Relaxed structures: I4/mmm La2BiO2(101) on P63/mmc Zn(0001)

3 cells of La2BiO2(101) on 15 of Zn(0001), with [1-1-1] along [11-20]; the film is strained by +4.3% and −3.9% in the plane and +0.4% along its normal. The learned potential PET-MAD placed the film on the substrate, for up to three pairs of terminations. DFT then relaxed up to 6 Å on each side of the interface, with the rest of the substrate held and the rest of the film rigid, and the same atoms of each slab alone.

The interface (9 Bi, 18 La, 18 O and 75 Zn atoms), relaxed in r2SCAN+rVV10:
120
Lattice="-7.8833 0 0 3.9416 -11.3785 0 0 0 35.84" pbc="T T F"
Zn -2.636 -10.62 7.079
Zn -0.008 -10.62 7.079
Zn 2.62 -10.62 7.079
Zn -3.949 -8.344 7.079
Zn -1.322 -8.344 7.079
Zn 1.306 -8.344 7.079
Zn -5.263 -6.068 7.079
Zn -2.636 -6.068 7.079
Zn -0.008 -6.068 7.079
Zn -3.949 -3.793 7.079
Zn -1.322 -3.793 7.079
Zn 1.306 -3.793 7.079
Zn -5.263 -1.517 7.079
Zn -2.636 -1.517 7.079
Zn -0.008 -1.517 7.079
Zn -3.947 -9.862 9.457
Zn -1.319 -9.862 9.457
Zn 1.309 -9.862 9.457
Zn -2.633 -7.586 9.457
Zn -0.005 -7.586 9.457
Zn 2.623 -7.586 9.457
Zn -3.947 -5.311 9.457
Zn -1.319 -5.311 9.457
Zn 1.309 -5.311 9.457
Zn -5.26 -3.035 9.457
Zn -2.633 -3.035 9.457
Zn -0.005 -3.035 9.457
Zn -6.574 -0.759 9.457
Zn -3.947 -0.759 9.457
Zn -1.319 -0.759 9.457
Zn -2.628 -10.62 11.753
Zn 0 -10.62 11.753
Zn 2.628 -10.62 11.753
Zn -3.942 -8.344 11.753
Zn -1.314 -8.344 11.753
Zn 1.314 -8.344 11.753
Zn -5.255 -6.069 11.753
Zn -2.628 -6.069 11.753
Zn 0 -6.069 11.753
Zn -3.942 -3.793 11.753
Zn -1.314 -3.793 11.753
Zn 1.314 -3.793 11.753
Zn -5.255 -1.517 11.753
Zn -2.628 -1.517 11.753
Zn 0 -1.517 11.753
Zn -3.949 -9.843 13.991
Zn 1.306 -9.848 14.025
Zn -2.638 -7.617 13.99
Zn -3.976 -5.283 13.997
Zn -1.294 -5.309 13.972
Zn -2.659 -3.042 13.993
Zn 0.035 -3.028 14.003
Zn -6.544 -0.767 14.043
Zn -1.314 -0.76 14.028
Zn -1.294 -9.859 14.056
Zn -5.234 -7.597 14.098
Zn 0.01 -7.562 14.09
Zn 1.318 -5.297 14.139
Zn -5.24 -3.037 14.093
Zn -3.947 -0.767 14.087
Zn -2.655 -6.084 16.074
Zn -1.289 -3.801 16.141
Zn -2.643 -10.582 16.247
Zn 2.601 -10.59 16.253
Zn -2.643 -1.548 16.305
Zn 0.034 -1.508 16.269
Zn -0.014 -10.617 16.43
Zn -1.354 -8.327 16.378
Zn 1.281 -8.326 16.415
Zn -5.247 -6.024 16.37
Zn -0.008 -6.049 16.55
Zn -6.525 -3.778 16.579
Zn -5.237 -1.515 16.628
Zn -4.014 -8.303 16.772
Zn -3.825 -3.848 16.988
O -4.15 -8.155 18.892
O -3.079 -4.266 18.887
O -1.531 -0.572 19.033
La -2.556 -6.532 19.217
La -1.277 -2.788 19.227
La -3.805 -10.433 19.29
La 0.595 -11.329 20.348
La 1.898 -7.55 20.329
La -4.769 -3.721 20.405
O 2.314 -9.784 20.706
O -4.299 -6.004 20.69
O -3.01 -2.217 20.721
Bi -1.529 -8.774 21.646
Bi -0.238 -4.981 21.642
Bi -6.809 -1.193 21.723
O 2.437 -7.739 22.619
O -4.134 -3.964 22.646
O -2.804 -0.157 22.631
La 2.886 -10.014 23.017
La -3.688 -6.232 23.005
La -2.373 -2.432 23.008
La -0.571 -10.981 24.265
La 0.743 -7.189 24.265
La -5.826 -3.396 24.265
O 1.195 -9.46 24.542
O -5.374 -5.668 24.542
O -4.061 -1.875 24.542
Bi -2.72 -8.499 25.814
Bi -1.406 -4.707 25.814
Bi -0.092 -0.914 25.814
O -0.017 -11.171 26.523
O 1.297 -7.378 26.523
O -5.273 -3.585 26.523
La 1.777 -9.648 26.894
La -4.792 -5.856 26.894
La -3.478 -2.063 26.894
La -1.397 -10.759 28.375
La -0.083 -6.966 28.375
La -6.653 -3.173 28.375
O 0.247 -9.202 28.571
O 1.561 -5.409 28.571
O -5.008 -1.616 28.571
Bi -3.485 -8.225 28.746
Bi -2.171 -4.432 28.746
Bi -0.857 -0.64 28.746

The strained slab of I4/mmm La2BiO2(101) alone (9 Bi, 18 La and 18 O atoms), relaxed in r2SCAN+rVV10:
45
Lattice="-7.8833 0 0 3.9416 -11.3785 0 0 0 23.04" pbc="T T F"
O -4.259 -8.118 6.576
O -2.943 -4.322 6.577
O -1.636 -0.532 6.577
La -3.939 -10.355 6.984
La -2.622 -6.561 6.984
La -1.305 -2.768 6.989
La 0.605 -11.356 8.212
La 1.922 -7.561 8.21
La -4.646 -3.768 8.211
O 2.359 -9.832 8.499
O -4.213 -6.036 8.498
O -2.894 -2.245 8.501
Bi -6.74 -1.207 9.242
Bi -1.481 -8.776 9.253
Bi -0.181 -5.014 9.251
O 2.503 -7.776 10.425
O -4.069 -3.98 10.425
O -2.756 -0.189 10.425
La 2.941 -10.047 10.876
La -3.628 -6.255 10.877
La -2.315 -2.462 10.878
La -0.584 -10.98 12.019
La 0.73 -7.187 12.019
La -5.84 -3.394 12.019
O 1.181 -9.459 12.296
O -5.388 -5.666 12.296
O -4.074 -1.873 12.296
Bi -2.734 -8.498 13.569
Bi -1.42 -4.705 13.569
Bi -0.106 -0.912 13.569
O -0.031 -11.169 14.277
O 1.283 -7.377 14.277
O -5.286 -3.584 14.277
La 1.764 -9.647 14.649
La -4.806 -5.854 14.649
La -3.492 -2.061 14.649
La -1.411 -10.758 16.13
La -0.097 -6.965 16.13
La -6.666 -3.172 16.13
O 0.234 -9.2 16.326
O 1.548 -5.407 16.326
O -5.022 -1.615 16.326
Bi -3.499 -8.224 16.5
Bi -2.185 -4.431 16.5
Bi -0.871 -0.638 16.5

The interface (9 Bi, 18 La, 18 O and 75 Zn atoms), relaxed in r2SCAN+rVV10:
120
Lattice="-7.8833 0 0 3.9416 -11.3785 0 0 0 35.84" pbc="T T F"
Zn -2.636 -10.62 6.858
Zn -0.008 -10.62 6.858
Zn 2.62 -10.62 6.858
Zn -3.949 -8.344 6.858
Zn -1.322 -8.344 6.858
Zn 1.306 -8.344 6.858
Zn -5.263 -6.068 6.858
Zn -2.636 -6.068 6.858
Zn -0.008 -6.068 6.858
Zn -3.949 -3.793 6.858
Zn -1.322 -3.793 6.858
Zn 1.306 -3.793 6.858
Zn -5.263 -1.517 6.858
Zn -2.636 -1.517 6.858
Zn -0.008 -1.517 6.858
Zn -3.947 -9.862 9.236
Zn -1.319 -9.862 9.236
Zn 1.309 -9.862 9.236
Zn -2.633 -7.586 9.236
Zn -0.005 -7.586 9.236
Zn 2.623 -7.586 9.236
Zn -3.947 -5.311 9.236
Zn -1.319 -5.311 9.236
Zn 1.309 -5.311 9.236
Zn -5.26 -3.035 9.236
Zn -2.633 -3.035 9.236
Zn -0.005 -3.035 9.236
Zn -6.574 -0.759 9.236
Zn -3.947 -0.759 9.236
Zn -1.319 -0.759 9.236
Zn -2.628 -10.62 11.532
Zn 0 -10.62 11.532
Zn 2.628 -10.62 11.532
Zn -3.942 -8.344 11.532
Zn -1.314 -8.344 11.532
Zn 1.314 -8.344 11.532
Zn -5.255 -6.069 11.532
Zn -2.628 -6.069 11.532
Zn 0 -6.069 11.532
Zn -3.942 -3.793 11.532
Zn -1.314 -3.793 11.532
Zn 1.314 -3.793 11.532
Zn -5.255 -1.517 11.532
Zn -2.628 -1.517 11.532
Zn 0 -1.517 11.532
Zn -3.94 -9.881 13.75
Zn 2.625 -7.604 13.724
Zn -1.3 -9.888 13.789
Zn 1.331 -9.884 13.796
Zn -2.631 -7.601 13.796
Zn 0.017 -7.569 13.797
Zn -3.933 -5.288 13.787
Zn 1.306 -5.289 13.753
Zn -5.269 -3.011 13.809
Zn -0.007 -3.014 13.801
Zn -6.586 -0.789 13.849
Zn -1.286 -0.776 13.813
Zn -1.308 -5.298 13.861
Zn -2.621 -3.021 13.9
Zn -3.937 -0.765 13.861
Zn -5.29 -6.103 15.907
Zn -2.668 -10.651 16
Zn -1.289 -8.379 15.99
Zn 2.657 -10.624 16.09
Zn 0.027 -10.539 16.099
Zn -3.961 -8.354 16.058
Zn 1.341 -8.345 16.065
Zn -2.649 -6.072 16.055
Zn 0.018 -6.072 16.15
Zn -4.043 -3.812 16.125
Zn 1.261 -3.777 16.112
Zn -1.267 -3.762 16.184
Zn -5.371 -1.529 16.227
Zn -2.57 -1.512 16.16
Zn -0.076 -1.489 16.914
Bi -1.803 -7.533 18.606
Bi -4.013 -0.513 18.559
Bi -2.765 -4.35 18.659
O -0.005 -1.377 19.038
O 2.572 -8.988 19.204
La -5.137 -6.726 19.165
La -3.603 -10.451 19.345
O 1.214 -5.073 19.258
La -6.159 -2.914 19.458
La 0.988 -9.474 20.781
La -1.599 -1.871 20.779
La -0.309 -5.612 20.871
O 2.788 -11.007 21.153
O 1.429 -7.193 21.159
O 0.18 -3.33 21.234
Bi -2.318 -8.567 22.067
Bi -3.777 -4.491 22.072
Bi -5.206 -0.514 22.094
O 1.546 -9.275 23.144
O 0.242 -5.461 23.202
O -1.118 -1.688 23.163
La 2.007 -6.994 23.438
La 3.307 -10.79 23.46
La 0.705 -3.161 23.509
La -0.203 -9.852 24.638
La -1.517 -6.06 24.638
La -2.831 -2.267 24.638
O 1.567 -11.362 25.084
O 0.253 -7.57 25.084
O -1.061 -3.777 25.084
Bi -3.739 -8.616 26.427
Bi -5.053 -4.823 26.427
Bi -6.366 -1.03 26.427
O 0.336 -9.647 27.024
O -0.978 -5.854 27.024
O -2.292 -2.061 27.024
La 2.092 -11.169 27.315
La 0.778 -7.376 27.315
La -0.536 -3.583 27.315
La -1.202 -10.151 28.566
La -2.515 -6.358 28.566
La -3.829 -2.565 28.566
O -0.883 -7.912 28.986
O -2.196 -4.12 28.986
O -3.51 -0.327 28.986

The strained slab of I4/mmm La2BiO2(101) alone (9 Bi, 18 La and 18 O atoms), relaxed in r2SCAN+rVV10:
45
Lattice="-7.8833 0 0 3.9416 -11.3785 0 0 0 23.04" pbc="T T F"
Bi -1.752 -8.028 6.643
Bi -3.07 -4.241 6.642
Bi -4.375 -0.462 6.648
O 2.441 -9.02 6.729
O 1.121 -5.226 6.721
O -0.19 -1.425 6.729
La -5.112 -6.788 6.928
La -6.433 -2.995 6.927
La -3.783 -10.576 6.956
La 0.913 -9.458 8.415
La -0.396 -5.663 8.423
La -1.71 -1.87 8.423
O 2.749 -10.972 8.808
O 1.435 -7.179 8.796
O 0.123 -3.386 8.799
Bi -2.509 -8.295 9.579
Bi -3.818 -4.508 9.577
Bi -5.136 -0.708 9.577
O 1.519 -9.262 10.763
O 0.212 -5.469 10.763
O -1.101 -1.677 10.767
La 3.315 -10.768 11.03
La 2.005 -6.979 11.021
La 0.692 -3.184 11.026
La -0.223 -9.85 12.167
La -1.537 -6.057 12.167
La -2.851 -2.264 12.167
O 1.547 -11.36 12.613
O 0.233 -7.567 12.613
O -1.081 -3.774 12.613
Bi -3.759 -8.613 13.956
Bi -5.073 -4.821 13.956
Bi -6.386 -1.028 13.956
O 0.316 -9.644 14.553
O -0.998 -5.851 14.553
O -2.312 -2.058 14.553
La 2.072 -11.166 14.843
La 0.758 -7.373 14.843
La -0.556 -3.58 14.843
La -1.222 -10.148 16.095
La -2.535 -6.355 16.095
La -3.849 -2.562 16.095
O -0.903 -7.91 16.515
O -2.216 -4.117 16.515
O -3.53 -0.324 16.515
